Relaxed point defects in Ga2O3 (C2/m)

Each is one defect in a periodic cell, named by the atoms that it adds and removes. Nearby atoms may have rearranged, and its site needn't be the most stable one. Unless it was free, the lattice is the bulk crystal's, which may come from another functional.

One O vacancy (Ga32O47, charge +2), loosely relaxed in r2SCAN:
79
Lattice="7.5161 1.5195 -5.6375 -6.1277 7.5977 -0.0025 4.7393 7.5977 5.6425" pbc="T T T"
O 3.235 6.069 -4.979
Ga 6.159 1.525 -4.484
Ga 6.141 4.582 -4.473
O 7.167 3.05 -4.227
O 1.046 7.605 -4.218
Ga 2.897 4.487 -3.861
Ga 2.839 7.416 -3.682
Ga 2.832 10.828 -3.666
O 4.738 7.638 -3.265
O 4.834 1.513 -3.167
O 4.799 4.539 -3.166
O 4.748 10.618 -3.221
O 2.706 9.129 -2.606
O 2.743 2.995 -2.459
O 2.722 5.987 -2.416
O 2.737 12.22 -2.375
Ga 4.646 9.142 -1.866
Ga 4.627 3.012 -1.751
Ga 4.632 6.007 -1.797
Ga -1.51 7.593 -1.771
Ga 4.654 12.185 -1.699
O 0.427 10.619 -1.463
O 0.408 4.511 -1.379
O 6.503 6.104 -1.425
O 0.431 7.579 -1.448
O 6.517 9.123 -1.449
O 6.553 12.2 -1.434
Ga 7.529 7.614 -1.185
Ga 1.418 9.099 -1.156
Ga 7.508 10.656 -1.169
Ga 1.427 2.975 -1.124
Ga 1.376 6.039 -1.101
Ga 1.346 12.17 -1.118
O 4.168 7.603 -0.776
O 4.318 4.548 -0.571
O -1.88 6.093 -0.618
O -1.885 9.094 -0.612
O 10.335 9.134 -0.585
O 4.296 10.602 -0.615
O 4.252 13.674 -0.557
O 1.951 6.121 0.643
O 8.047 7.583 0.563
O 1.937 9.109 0.615
O 7.98 10.608 0.604
O 1.854 12.157 0.63
O 1.881 3.036 0.666
Ga 4.559 7.593 0.955
Ga -1.373 6.084 1.136
Ga -1.379 9.136 1.147
Ga 4.757 4.582 1.22
Ga 4.734 10.585 1.187
Ga 4.778 13.654 1.195
O -0.371 4.578 1.483
O 5.683 6.193 1.547
O -0.392 7.61 1.454
O 5.689 8.992 1.547
O -0.379 10.644 1.456
O 5.733 12.107 1.47
Ga 7.73 9.089 1.721
Ga 1.587 13.681 1.736
Ga 1.551 4.611 1.785
Ga 1.501 7.623 1.806
Ga 1.523 10.644 1.795
O 3.407 4.556 2.513
O 3.517 7.609 2.519
O 3.395 10.642 2.491
O 3.441 13.678 2.484
O 1.366 15.196 3.064
O 1.367 6.11 3.171
O 1.348 9.111 3.173
O 1.344 12.195 3.174
Ga 5.681 7.612 3.375
Ga 3.185 9.165 3.942
Ga 3.243 12.169 3.873
Ga 3.198 6.065 3.951
O 5.101 9.093 4.281
O -1.014 13.723 4.28
Ga 0.04 12.226 4.512
O 2.82 10.675 5.06

One Ga vacancy (Ga31O48, charge -3), loosely relaxed in r2SCAN:
79
Lattice="7.5161 1.5195 -5.6375 -6.1277 7.5977 -0.0025 4.7393 7.5977 5.6425" pbc="T T T"
O 3.219 6.093 -5.012
Ga 6.22 1.551 -4.394
Ga 6.19 4.635 -4.429
O 7.165 3.099 -4.174
O 0.987 7.564 -4.188
Ga 2.881 4.568 -3.889
Ga 2.907 7.643 -3.818
Ga 3.015 10.594 -3.827
O 4.737 1.527 -3.28
O 4.769 4.554 -3.212
O 4.827 7.546 -3.193
O 4.767 10.673 -3.063
O 2.751 9.082 -2.574
O 2.698 3.042 -2.507
O 2.727 6.074 -2.456
O 2.695 12.207 -2.446
Ga 4.58 3.038 -1.823
Ga 4.618 6.063 -1.778
Ga -1.549 7.6 -1.825
Ga 4.503 9.158 -1.813
Ga 4.615 12.112 -1.82
O 6.482 9.056 -1.466
O 6.534 12.191 -1.452
O 0.429 4.661 -1.423
O 6.524 5.962 -1.443
O 0.297 7.668 -1.372
O 0.296 10.554 -1.375
Ga 7.459 7.521 -1.206
Ga 7.424 10.606 -1.244
Ga 1.408 3.125 -1.148
Ga 1.406 6.263 -1.133
Ga 1.389 11.972 -1.145
O -1.816 9.116 -0.688
O 4.186 4.541 -0.629
O -1.935 6.094 -0.619
O 4.295 7.573 -0.625
O 10.492 9.115 -0.556
O 4.301 13.663 -0.626
O 4.27 10.647 -0.547
Ga -0.001 9.115 -0.004
O -4.266 7.586 0.546
O 1.836 3.061 0.623
O 1.944 6.096 0.629
O 7.946 7.552 0.569
O 7.893 10.639 0.56
O 1.939 12.14 0.617
O 1.805 9.118 0.686
Ga 4.724 4.371 1.131
Ga -1.386 6.264 1.141
Ga 4.725 7.509 1.145
Ga 4.741 10.597 1.194
Ga 4.722 13.661 1.151
O -0.391 4.676 1.443
O 5.703 5.972 1.422
O -0.292 7.683 1.372
O -0.292 10.563 1.368
O 5.709 9.052 1.457
O 5.707 12.143 1.484
Ga 7.626 9.103 1.696
Ga 1.482 13.637 1.736
Ga 1.516 4.571 1.778
Ga 1.55 7.592 1.826
Ga 1.551 10.639 1.826
O 3.377 13.673 2.445
O 3.405 4.564 2.456
O 3.433 7.594 2.502
O 3.428 10.641 2.526
O 1.315 15.189 3.114
O 1.363 6.08 3.211
O 1.366 12.161 3.199
O 1.392 9.111 3.277
Ga 3.251 6.071 3.888
Ga 3.244 9.129 3.945
Ga 3.262 12.194 3.906
O 5.161 9.181 4.183
O -0.964 13.692 4.156
Ga 0.005 15.237 4.447
Ga 0.019 12.173 4.491
O 2.927 10.679 5.073

One Ga vacancy (Ga31O48, charge -2, atomic moments summing to 0.8 μB), loosely relaxed in r2SCAN:
79
Lattice="7.5161 1.5195 -5.6375 -6.1277 7.5977 -0.0025 4.7393 7.5977 5.6425" pbc="T T T"
O 3.219 6.088 -5.028
Ga 6.188 1.552 -4.417
Ga 6.16 4.648 -4.444
O 7.134 3.104 -4.17
O 1.006 7.595 -4.161
Ga 2.881 4.569 -3.886
Ga 2.937 10.652 -3.906
Ga 2.931 7.637 -3.848
O 4.738 1.524 -3.276
O 4.762 4.566 -3.206
O 4.822 7.572 -3.182
O 4.698 10.582 -3.083
O 2.825 9.174 -2.552
O 2.693 3.052 -2.51
O 2.725 6.117 -2.462
O 2.699 12.182 -2.455
Ga 4.572 3.034 -1.824
Ga 4.616 6.05 -1.772
Ga -1.549 7.598 -1.826
Ga 4.591 12.122 -1.788
Ga 4.588 9.102 -1.731
O 6.519 9.053 -1.468
O 6.515 12.162 -1.479
O 0.425 4.666 -1.426
O 6.525 5.965 -1.446
O 0.311 7.684 -1.377
O 0.29 10.549 -1.375
Ga 1.4 3.127 -1.168
Ga 7.488 7.506 -1.197
Ga 7.461 10.608 -1.217
Ga 1.402 6.259 -1.126
Ga 1.379 11.973 -1.144
O -1.816 9.111 -0.688
O 4.18 4.539 -0.631
O -1.934 6.097 -0.616
O 4.292 7.56 -0.608
O 10.474 9.115 -0.568
O 4.302 10.632 -0.56
O 4.299 13.67 -0.61
Ga 0.002 9.116 -0.001
O 1.842 3.074 0.608
O 1.949 6.096 0.631
O -4.294 7.604 0.56
O 7.954 7.554 0.577
O 7.911 10.639 0.576
O 1.936 12.133 0.613
O 1.823 9.122 0.679
Ga 4.728 4.38 1.127
Ga -1.377 6.256 1.141
Ga 4.729 7.51 1.169
Ga 4.738 10.609 1.199
Ga 4.737 13.682 1.168
O -0.392 4.668 1.446
O 5.705 5.971 1.425
O -0.293 7.683 1.37
O 5.708 9.061 1.448
O -0.311 10.552 1.373
O 5.712 12.153 1.473
Ga 7.623 9.101 1.711
Ga 1.486 13.633 1.735
Ga 1.518 4.584 1.773
Ga 1.556 7.605 1.818
Ga 1.55 10.629 1.82
O 3.381 13.677 2.449
O 3.406 4.521 2.464
O 3.434 7.585 2.51
O 3.43 10.646 2.524
O 1.31 15.182 3.115
O 1.369 6.074 3.202
O 1.359 12.15 3.187
O 1.393 9.111 3.276
Ga 3.249 6.071 3.886
Ga 3.247 9.132 3.934
Ga 3.254 12.195 3.901
O 5.162 9.172 4.196
O -0.971 13.68 4.168
Ga 0.006 15.222 4.443
Ga 0.006 12.153 4.472
O 2.915 10.679 5.063

One interstitial O atom (Ga32O49, charge -2), loosely relaxed in r2SCAN:
81
Lattice="7.5161 1.5195 -5.6375 -6.1277 7.5977 -0.0025 4.7393 7.5977 5.6425" pbc="T T T"
O 3.273 6.1 -5.047
Ga 6.094 1.454 -4.515
Ga 6.415 4.581 -4.5
O 1.007 7.559 -4.232
O 7.022 2.874 -3.946
Ga 3.004 4.547 -3.893
Ga 2.89 7.607 -3.855
Ga 2.83 10.649 -3.785
O 4.888 4.56 -3.277
O 4.766 1.436 -3.248
O 4.756 7.671 -3.185
O 4.728 10.613 -3.077
O 2.799 3.02 -2.475
O 2.783 6.074 -2.518
O 2.706 9.103 -2.419
O 2.715 12.178 -2.367
Ga 4.718 6.128 -1.906
Ga -1.431 7.509 -1.865
Ga 4.674 3.041 -1.834
Ga 4.59 9.146 -1.738
Ga 4.599 12.164 -1.744
O 0.489 7.526 -1.506
O 0.55 4.499 -1.447
O 6.567 6.117 -1.351
O 6.517 9.131 -1.43
O 0.411 10.648 -1.351
O 6.515 12.174 -1.432
Ga 1.498 6.037 -1.164
Ga 7.515 10.651 -1.176
Ga 7.535 7.636 -1.126
Ga 1.355 9.096 -1.131
Ga 1.375 12.171 -1.077
Ga 1.686 3.034 -0.896
O 4.402 4.674 -0.796
O -1.639 8.993 -0.79
O -1.803 6.044 -0.639
O 4.266 7.599 -0.635
O 10.446 9.136 -0.649
O 4.262 13.697 -0.591
O 4.271 10.651 -0.547
O 3.152 3.01 0.472
O 1.852 6.08 0.649
O -4.241 7.642 0.638
O 7.985 7.562 0.646
O 1.885 9.123 0.629
O 7.991 10.604 0.594
O 1.907 12.144 0.668
O 0.864 3.075 0.795
Ga 4.499 4.432 1.027
Ga -1.616 9.269 1.038
Ga -1.42 6.226 1.142
Ga 4.738 7.52 1.136
Ga 4.793 10.603 1.21
Ga 4.775 13.62 1.161
O 5.645 5.96 1.447
O -0.463 7.756 1.431
O 5.745 9.05 1.445
O 5.8 12.126 1.439
O -0.425 10.657 1.466
O -0.519 4.776 1.707
Ga 1.458 7.643 1.789
Ga 7.639 9.097 1.8
Ga 1.464 10.629 1.796
Ga 1.44 13.629 1.797
Ga 1.415 4.602 1.858
O 3.327 4.619 2.529
O 3.413 7.624 2.457
O 3.434 10.625 2.482
O 3.439 13.614 2.459
O 1.338 6.168 3.207
O 1.368 9.144 3.198
O 1.381 12.134 3.203
O 1.348 15.118 3.169
Ga 3.252 6.091 3.842
Ga 3.337 9.144 3.862
Ga 3.345 12.113 3.885
O 5.274 9.169 4.207
O -0.971 13.693 4.212
Ga 0.02 12.165 4.465
Ga 0.038 15.205 4.492
O 2.962 10.628 5.048

One interstitial O atom (Ga32O49, charge -1, atomic moments summing to 0.9 μB), loosely relaxed in r2SCAN:
81
Lattice="7.5161 1.5195 -5.6375 -6.1277 7.5977 -0.0025 4.7393 7.5977 5.6425" pbc="T T T"
O 3.274 6.092 -5.038
Ga 6.088 1.455 -4.519
Ga 6.364 4.572 -4.491
O 1.003 7.565 -4.223
O 7.035 2.907 -4.028
Ga 2.987 4.547 -3.889
Ga 2.89 7.592 -3.852
Ga 2.815 10.603 -3.755
O 4.876 4.562 -3.253
O 4.78 1.459 -3.223
O 4.76 7.654 -3.171
O 4.726 10.627 -3.111
O 2.797 3.03 -2.487
O 2.783 6.062 -2.493
O 2.705 9.095 -2.42
O 2.717 12.178 -2.358
Ga 4.698 3.055 -1.852
Ga 4.703 6.121 -1.866
Ga -1.435 7.538 -1.843
Ga 4.592 9.135 -1.736
Ga 4.594 12.159 -1.742
O 0.504 4.518 -1.451
O 0.478 7.532 -1.495
O 6.569 6.124 -1.382
O 6.513 9.135 -1.428
O 0.44 10.658 -1.406
O 6.509 12.172 -1.438
Ga 1.482 6.04 -1.152
Ga 7.511 10.654 -1.167
Ga 7.532 7.643 -1.114
Ga 1.351 9.099 -1.125
Ga 1.38 12.184 -1.072
Ga 1.572 3.021 -1.025
O 4.43 4.643 -0.742
O -1.58 9.049 -0.738
O -1.824 6.064 -0.637
O 4.263 7.595 -0.618
O 10.419 9.125 -0.648
O 4.263 10.643 -0.562
O 4.269 13.697 -0.604
O 3.108 2.91 0.291
O -4.244 7.623 0.643
O 1.866 9.127 0.635
O 8.005 10.613 0.596
O 1.855 6.078 0.651
O 7.997 7.58 0.653
O 1.889 12.155 0.677
O 1.07 3.071 0.808
Ga 4.597 4.499 1.077
Ga -1.437 6.187 1.144
Ga -1.539 9.207 1.101
Ga 4.74 7.555 1.152
Ga 4.773 10.613 1.199
Ga 4.767 13.63 1.159
O 5.786 12.131 1.439
O 5.681 6.011 1.468
O -0.449 7.699 1.457
O 5.747 9.077 1.451
O -0.431 10.654 1.469
O -0.503 4.719 1.637
Ga 1.472 7.634 1.788
Ga 7.644 9.113 1.798
Ga 1.476 10.637 1.801
Ga 1.47 13.656 1.812
Ga 1.408 4.629 1.891
O 3.334 4.582 2.478
O 3.402 7.615 2.459
O 3.421 10.629 2.48
O 3.43 13.634 2.463
O 1.337 6.149 3.211
O 1.357 9.143 3.196
O 1.37 12.14 3.208
O 1.362 15.155 3.191
Ga 3.251 6.087 3.842
Ga 3.296 9.134 3.861
Ga 3.307 12.129 3.878
O 5.226 9.137 4.199
O -0.978 13.686 4.203
Ga 0.011 12.161 4.476
Ga 0.035 15.194 4.502
O 2.974 10.632 5.049

One interstitial Ga atom (Ga33O48, charge +3), loosely relaxed in r2SCAN:
81
Lattice="7.5161 1.5195 -5.6375 -6.1277 7.5977 -0.0025 4.7393 7.5977 5.6425" pbc="T T T"
O 3.233 6.083 -5.034
Ga 5.929 1.466 -4.569
Ga 5.929 4.626 -4.566
O 6.866 3.046 -4.372
O 0.987 7.664 -4.268
Ga 2.889 7.59 -3.863
Ga 2.86 4.608 -3.77
Ga 2.366 10.622 -3.611
O 4.779 7.675 -3.199
O 4.761 1.491 -3.138
O 4.757 4.625 -3.134
O 2.72 6.112 -2.46
O 2.673 9.131 -2.474
O 2.687 12.133 -2.49
O 2.704 3.047 -2.388
Ga 4.653 3.069 -1.808
Ga -1.487 7.558 -1.808
Ga 4.585 9.103 -1.753
Ga 4.622 6.087 -1.747
Ga 4.601 12.168 -1.739
O 0.459 10.659 -1.58
O 6.531 6.165 -1.482
O 0.403 7.568 -1.47
O 6.626 9.277 -1.534
O 6.623 12.025 -1.525
O 0.33 4.548 -1.447
Ga 1.283 3.027 -1.208
Ga 1.371 6.047 -1.177
Ga 7.554 7.669 -1.177
Ga 1.337 12.228 -1.152
Ga 1.315 9.1 -1.096
Ga 7.795 10.659 -0.885
O -1.755 9.119 -0.665
O 10.222 9.114 -0.702
O 4.253 10.638 -0.655
O 4.324 4.541 -0.599
O -1.903 6.097 -0.605
O 4.277 7.614 -0.624
O 4.264 13.661 -0.62
O 1.857 2.859 0.606
O 1.931 5.965 0.564
O -4.266 7.747 0.594
O 7.982 7.657 0.613
Ga -2.934 9.102 0.628
O 1.953 9.101 0.606
O 1.917 12.211 0.567
O 8.127 10.658 0.831
Ga 4.767 7.592 1.147
Ga 4.729 10.643 1.129
Ga 4.789 4.507 1.176
Ga -1.35 6.099 1.154
Ga 4.756 13.694 1.157
O -0.406 4.506 1.362
O -0.293 7.581 1.403
O 5.738 9.135 1.411
O -0.304 10.595 1.396
O 5.736 12.157 1.419
O 5.735 6.067 1.451
Ga 1.61 7.5 1.661
Ga 1.594 10.699 1.678
Ga 1.512 13.707 1.746
Ga 1.496 4.528 1.777
Ga 7.601 9.104 1.886
O 3.405 7.578 2.44
Ga -0.687 9.088 2.41
O 3.395 10.627 2.443
O 3.397 13.691 2.445
O 3.403 4.459 2.452
O -2.586 9.105 2.454
O 1.351 6.019 3.124
O 1.233 9.108 3.123
O 1.334 12.189 3.125
O 1.312 15.198 3.202
Ga 3.2 6.045 3.832
Ga 3.205 9.107 3.791
Ga 3.166 12.181 3.849
O 5.07 9.088 4.165
O -1.035 13.623 4.205
Ga -0.088 15.151 4.416
Ga 0.024 12.121 4.453
O 2.689 10.619 4.943

One interstitial Ga atom (Ga33O48, charge +1), loosely relaxed in r2SCAN:
81
Lattice="7.5161 1.5195 -5.6375 -6.1277 7.5977 -0.0025 4.7393 7.5977 5.6425" pbc="T T T"
O 3.371 6.135 -4.986
Ga 6.124 1.533 -4.525
Ga 6.108 4.555 -4.547
O 7.108 3.05 -4.212
O 1.064 7.67 -4.172
Ga 2.937 4.572 -3.897
Ga 2.943 7.658 -3.877
Ga 2.895 10.64 -3.883
O 4.807 1.472 -3.199
O 4.814 4.561 -3.196
O 4.788 7.639 -3.167
O 2.716 3.04 -2.484
O 2.706 6.08 -2.501
O 2.744 9.169 -2.485
O 2.474 12.164 -2.473
Ga 4.562 2.994 -1.862
Ga 4.548 6.119 -1.833
Ga -1.506 7.561 -1.811
Ga 4.643 9.127 -1.756
O 0.429 4.543 -1.471
O 6.43 6.187 -1.492
O 0.397 7.577 -1.458
O 6.562 9.19 -1.409
O 0.281 10.54 -1.4
Ga 7.153 4.565 -1.287
O 6.967 12.181 -1.345
Ga 1.405 6.07 -1.16
Ga 7.531 7.629 -1.185
Ga 1.414 9.095 -1.196
Ga 1.441 3.044 -1.123
Ga 7.768 10.571 -1.091
Ga 3.677 12.147 -0.917
O 4.276 4.549 -0.714
O -1.924 6.039 -0.653
O -1.934 9.081 -0.69
O 10.399 9.159 -0.654
O 4.214 7.588 -0.629
O 4.021 10.331 -0.368
O 4.071 13.968 -0.396
O 1.97 12.139 0.383
O 1.906 6.06 0.595
O -4.242 7.628 0.578
O 7.984 7.609 0.584
O 1.715 9.119 0.606
O 1.914 3.059 0.655
O 8.11 10.603 0.684
Ga 4.724 4.632 1.021
Ga -1.332 9.016 1.007
Ga -1.433 6.049 1.125
Ga 4.774 7.58 1.116
Ga 4.849 13.746 1.248
O 5.81 6.061 1.342
Ga 4.831 10.576 1.257
O -0.409 4.552 1.379
O -0.371 7.524 1.409
O 5.776 12.156 1.366
O 5.794 9.062 1.493
O -0.549 10.642 1.565
Ga 1.542 7.569 1.746
Ga 1.582 13.682 1.692
Ga 1.482 4.574 1.783
Ga 7.673 9.077 1.786
Ga 1.526 10.615 1.753
O -2.659 8.988 2.344
O 3.452 4.689 2.374
O 3.451 7.593 2.434
O 3.423 10.645 2.461
O 3.445 13.657 2.459
O 1.405 12.175 3.009
O 1.414 9.071 3.111
O 1.361 15.157 3.14
O 1.353 6.064 3.151
Ga -2.081 10.627 3.269
Ga 3.286 9.123 3.814
Ga 3.283 12.145 3.818
Ga 3.262 6.096 3.87
O 5.168 9.141 4.204
O -0.934 13.647 4.186
Ga 0.027 15.208 4.448
Ga 0.269 12.268 4.504
O 2.823 10.641 4.97

One interstitial Ga atom (Ga33O48, charge +2, atomic moments summing to 0.8 μB), loosely relaxed in r2SCAN:
81
Lattice="7.5161 1.5195 -5.6375 -6.1277 7.5977 -0.0025 4.7393 7.5977 5.6425" pbc="T T T"
O 3.392 6.124 -4.976
Ga 6.077 4.559 -4.576
Ga 6.118 1.552 -4.514
O 7.095 3.073 -4.173
O 1.065 7.686 -4.186
Ga 2.969 4.573 -3.867
Ga 2.948 7.659 -3.878
Ga 2.874 10.636 -3.887
O 4.801 1.459 -3.196
O 4.837 4.562 -3.172
O 4.794 7.668 -3.178
O 2.707 3.028 -2.485
O 2.713 6.112 -2.487
O 2.76 9.209 -2.461
O 2.547 12.168 -2.402
Ga 4.526 2.971 -1.855
Ga 4.525 6.158 -1.82
Ga -1.513 7.543 -1.83
Ga 4.665 9.134 -1.778
O 6.4 6.209 -1.481
O 0.386 7.555 -1.46
O 0.414 4.536 -1.427
Ga 7.033 4.549 -1.426
O 6.579 9.185 -1.438
O 0.242 10.498 -1.38
Ga 7.535 7.628 -1.196
Ga 1.399 9.065 -1.203
O 6.819 12.178 -1.238
Ga 1.433 3.035 -1.12
Ga 1.406 6.055 -1.15
Ga 7.75 10.579 -1.081
O 4.26 4.557 -0.72
O -1.926 6.028 -0.672
O -1.981 9.056 -0.695
Ga 3.389 12.18 -0.713
O 4.198 7.659 -0.623
O 10.394 9.128 -0.646
O 4.365 10.648 -0.538
O 4.347 13.72 -0.523
O 1.839 12.127 0.371
O 1.935 6.056 0.608
O -4.225 7.638 0.593
O 8.05 7.564 0.562
O 1.805 9.133 0.587
O 1.901 3.055 0.671
O 8.134 10.61 0.683
Ga 4.705 4.643 1.006
Ga -1.361 8.994 0.985
Ga -1.429 6.04 1.106
Ga 4.75 7.603 1.123
Ga 4.898 10.614 1.262
Ga 4.893 13.738 1.27
O -0.422 4.539 1.418
O 5.765 6.076 1.359
O -0.367 7.529 1.391
O 5.811 9.067 1.435
O 5.824 12.175 1.48
O -0.578 10.628 1.586
Ga 1.544 7.578 1.739
Ga 1.525 13.689 1.724
Ga 1.467 4.579 1.771
Ga 7.69 9.064 1.758
Ga 1.515 10.602 1.763
O 3.447 4.597 2.43
O 3.438 7.587 2.446
O -2.666 9.072 2.4
O 3.434 10.64 2.407
O 3.431 13.631 2.412
O 1.374 12.149 3.023
O 1.39 9.089 3.11
O 1.35 15.149 3.12
O 1.381 6.034 3.164
Ga -1.977 10.626 3.152
Ga 3.282 9.108 3.809
Ga 3.281 12.136 3.797
Ga 3.285 6.102 3.861
O 5.162 9.13 4.198
O -0.926 13.649 4.188
Ga 0.25 12.255 4.526
Ga 0.039 15.209 4.457
O 2.813 10.628 4.942

O in place of one Ga atom (Ga31O49, charge +1, atomic moments summing to 1.8 μB), loosely relaxed in r2SCAN:
80
Lattice="7.5161 1.5195 -5.6375 -6.1277 7.5977 -0.0025 4.7393 7.5977 5.6425" pbc="T T T"
O 3.248 6.108 -5.036
Ga 6.123 1.525 -4.451
Ga 6.093 4.587 -4.504
O 7.085 3.073 -4.128
O 0.976 7.606 -4.119
Ga 2.887 4.576 -3.899
Ga 2.905 7.626 -3.865
Ga 2.912 10.623 -3.854
O 4.755 1.497 -3.177
O 4.751 4.58 -3.213
O 4.815 7.569 -3.183
O 4.827 10.669 -3.187
O 2.827 9.12 -2.584
O 2.702 3.042 -2.494
O 2.741 6.093 -2.481
O 2.752 12.154 -2.468
Ga 4.546 3.062 -1.812
Ga 4.641 6.083 -1.798
Ga -1.594 7.654 -1.796
Ga 4.587 9.111 -1.768
Ga 4.639 12.152 -1.78
O 0.35 10.714 -1.738
O 6.559 12.167 -1.502
O 0.435 4.619 -1.446
O 6.535 6.046 -1.437
O 6.515 9.109 -1.441
Ga 1.388 3.061 -1.16
Ga 7.51 10.63 -1.179
Ga 1.428 12.122 -1.172
Ga 1.546 6.061 -1.093
Ga 7.488 7.579 -1.139
O 0.532 7.688 -1.118
O 1.317 8.857 -0.815
O 4.22 4.565 -0.635
O -1.786 6.143 -0.631
O 4.257 7.58 -0.616
O -1.844 9.147 -0.633
O 10.395 9.139 -0.598
O 4.268 10.641 -0.624
O 4.278 13.667 -0.604
O 1.803 8.929 0.499
O 1.867 3.017 0.609
O -4.246 7.611 0.57
O 7.997 7.59 0.618
O 7.996 10.644 0.59
O 1.87 12.132 0.605
O 1.916 6.032 0.683
Ga 4.707 4.562 1.139
Ga -1.378 9.117 1.146
Ga 4.738 10.635 1.141
Ga -1.377 6.083 1.163
Ga 4.723 7.584 1.156
Ga 4.747 13.683 1.167
O -0.354 10.646 1.322
O -0.387 4.556 1.435
O 5.724 6.066 1.445
O 5.713 9.108 1.448
O 5.727 12.155 1.44
O -0.389 7.598 1.481
Ga 7.616 9.125 1.741
Ga 1.518 4.503 1.798
Ga 1.477 10.714 1.844
Ga 1.502 13.689 1.764
Ga 1.476 7.48 1.88
O 3.368 10.627 2.42
O 3.412 4.553 2.477
O 3.376 7.615 2.463
O 3.414 13.713 2.486
O 1.329 9.126 3.103
O 1.339 6.048 3.22
O 1.352 12.195 3.178
O 1.306 15.204 3.159
Ga 3.228 6.072 3.895
Ga 3.229 9.128 3.854
Ga 3.264 12.202 3.865
O 5.117 9.149 4.198
O -1.006 13.691 4.191
Ga -0.004 12.18 4.479
Ga -0.028 15.219 4.463
O 2.875 10.671 4.992

O in place of one Ga atom (Ga31O49, charge -1), loosely relaxed in r2SCAN:
80
Lattice="7.5161 1.5195 -5.6375 -6.1277 7.5977 -0.0025 4.7393 7.5977 5.6425" pbc="T T T"
O 3.24 6.114 -5.039
Ga 6.124 4.564 -4.493
Ga 6.155 1.536 -4.444
O 7.14 3.062 -4.255
O 0.99 7.602 -4.145
Ga 2.905 4.584 -3.889
Ga 2.926 7.66 -3.861
Ga 2.932 10.595 -3.866
O 4.776 1.491 -3.189
O 4.759 4.596 -3.23
O 4.836 7.538 -3.192
O 2.863 9.139 -2.645
O 2.742 3.047 -2.492
O 2.73 6.102 -2.479
O 2.743 12.159 -2.468
Ga 4.629 3.076 -1.768
Ga 4.639 6.082 -1.797
Ga -1.543 7.67 -1.777
Ga 4.562 9.124 -1.809
Ga 4.627 12.152 -1.794
O 0.437 4.594 -1.452
O 0.272 10.677 -1.469
O 6.534 6.039 -1.445
O 6.505 9.114 -1.44
O 6.544 12.174 -1.444
Ga 1.427 3.058 -1.16
Ga 7.47 7.571 -1.153
Ga 7.505 10.632 -1.185
Ga 1.356 12.031 -1.198
Ga 1.499 6.092 -1.108
O 0.41 7.62 -1.128
O 1.569 8.584 -0.805
O 4.134 4.612 -0.617
O -1.815 6.117 -0.643
O 4.294 7.597 -0.623
O -1.952 9.134 -0.618
O 10.412 9.134 -0.6
O 4.273 10.645 -0.625
O 4.288 13.675 -0.611
O -4.217 7.597 0.512
O 1.881 3.024 0.612
O 8 7.596 0.603
O 1.706 8.958 0.6
O 7.998 10.646 0.587
O 1.891 12.155 0.594
O 1.895 6.038 0.674
Ga 4.699 4.574 1.124
Ga -1.381 6.072 1.143
Ga 4.734 7.59 1.149
Ga -1.363 9.127 1.116
Ga 4.746 10.634 1.136
Ga 4.758 13.683 1.159
O -0.377 4.554 1.417
O 5.733 6.071 1.435
O 5.735 9.113 1.439
O -0.403 10.67 1.438
O 5.734 12.152 1.448
O -0.416 7.589 1.499
Ga 7.648 9.128 1.749
Ga 1.522 13.679 1.749
Ga 1.517 4.506 1.798
Ga 1.475 10.687 1.751
Ga 1.478 7.501 1.857
O -2.66 9.188 2.445
O 3.37 10.618 2.405
O 3.405 4.574 2.477
O 3.397 7.606 2.466
O 3.429 13.702 2.475
O 1.34 9.124 3.133
O 1.335 15.196 3.134
O 1.335 6.065 3.217
O 1.36 12.183 3.168
Ga 3.23 6.08 3.885
Ga 3.233 9.129 3.857
Ga 3.263 12.187 3.852
O 5.14 9.157 4.147
O -0.994 13.69 4.163
Ga -0.007 15.222 4.429
Ga 0.011 12.181 4.47
O 2.883 10.667 4.995

O in place of one Ga atom (Ga31O49, charge -3), loosely relaxed in r2SCAN:
80
Lattice="7.5161 1.5195 -5.6375 -6.1277 7.5977 -0.0025 4.7393 7.5977 5.6425" pbc="T T T"
O 3.275 6.107 -5.018
Ga 6.124 4.567 -4.464
O 1.158 7.705 -4.523
Ga 6.209 1.577 -4.351
O 7.216 3.102 -4.332
Ga 2.972 7.688 -3.858
Ga 2.988 10.624 -3.857
Ga 2.878 4.616 -3.827
O 4.711 1.539 -3.272
O 4.737 4.608 -3.234
O 4.86 7.551 -3.183
O 2.862 9.161 -2.641
O 2.726 3.065 -2.451
O 2.743 6.157 -2.428
O 8.864 7.581 -2.375
O 2.766 12.181 -2.438
O 0.197 7.232 -2.273
Ga 4.621 3.028 -1.779
Ga 4.608 6.069 -1.773
Ga -1.551 7.592 -1.839
Ga 4.535 9.144 -1.775
O 0.294 10.648 -1.753
Ga 4.616 12.224 -1.7
O 6.513 6.013 -1.453
O 6.486 9.12 -1.452
O 0.414 4.702 -1.355
O 6.529 12.201 -1.433
Ga 7.43 7.559 -1.175
Ga 7.467 10.649 -1.161
Ga 1.319 11.975 -1.238
Ga 1.394 3.19 -1.128
Ga 1.419 6.562 -1.075
O -1.865 9.069 -0.658
O 4.214 4.553 -0.601
O -1.899 6.086 -0.634
O 4.309 7.598 -0.605
O 4.303 10.677 -0.592
O 1.314 8.458 -0.485
O 10.389 9.18 -0.528
O 4.34 13.71 -0.461
O -4.091 7.651 0.512
O 1.774 12.053 0.546
O 1.945 3.059 0.627
O 7.904 7.583 0.587
O 7.893 10.674 0.616
O 1.895 6.061 0.691
O 2.017 8.935 0.737
Ga -1.382 6.049 1.123
Ga -1.363 9.067 1.1
Ga 4.694 4.521 1.168
Ga 4.676 7.604 1.187
Ga 4.734 10.691 1.182
O 5.681 6.062 1.411
O -0.394 10.602 1.392
O -0.369 4.549 1.462
O -0.385 7.552 1.48
O 5.69 9.13 1.455
O 5.72 12.206 1.535
Ga 4.812 13.831 1.469
Ga 7.607 9.125 1.74
Ga 1.445 13.607 1.679
Ga 1.542 4.537 1.8
Ga 1.49 10.595 1.761
Ga 1.514 7.51 1.905
O 3.206 13.488 2.34
O 3.417 4.582 2.529
O -2.631 9.201 2.46
O 3.377 10.609 2.461
O 3.425 7.585 2.575
O 1.328 15.209 3.117
O 1.327 9.104 3.218
O 1.293 12.1 3.161
Ga 3.266 12.182 3.849
Ga 3.247 9.132 3.925
Ga 3.248 6.097 4.039
O -0.943 13.731 4.122
O 5.167 9.211 4.184
Ga 0.011 12.202 4.504
Ga 0.025 15.273 4.456
O 2.871 10.675 5.03
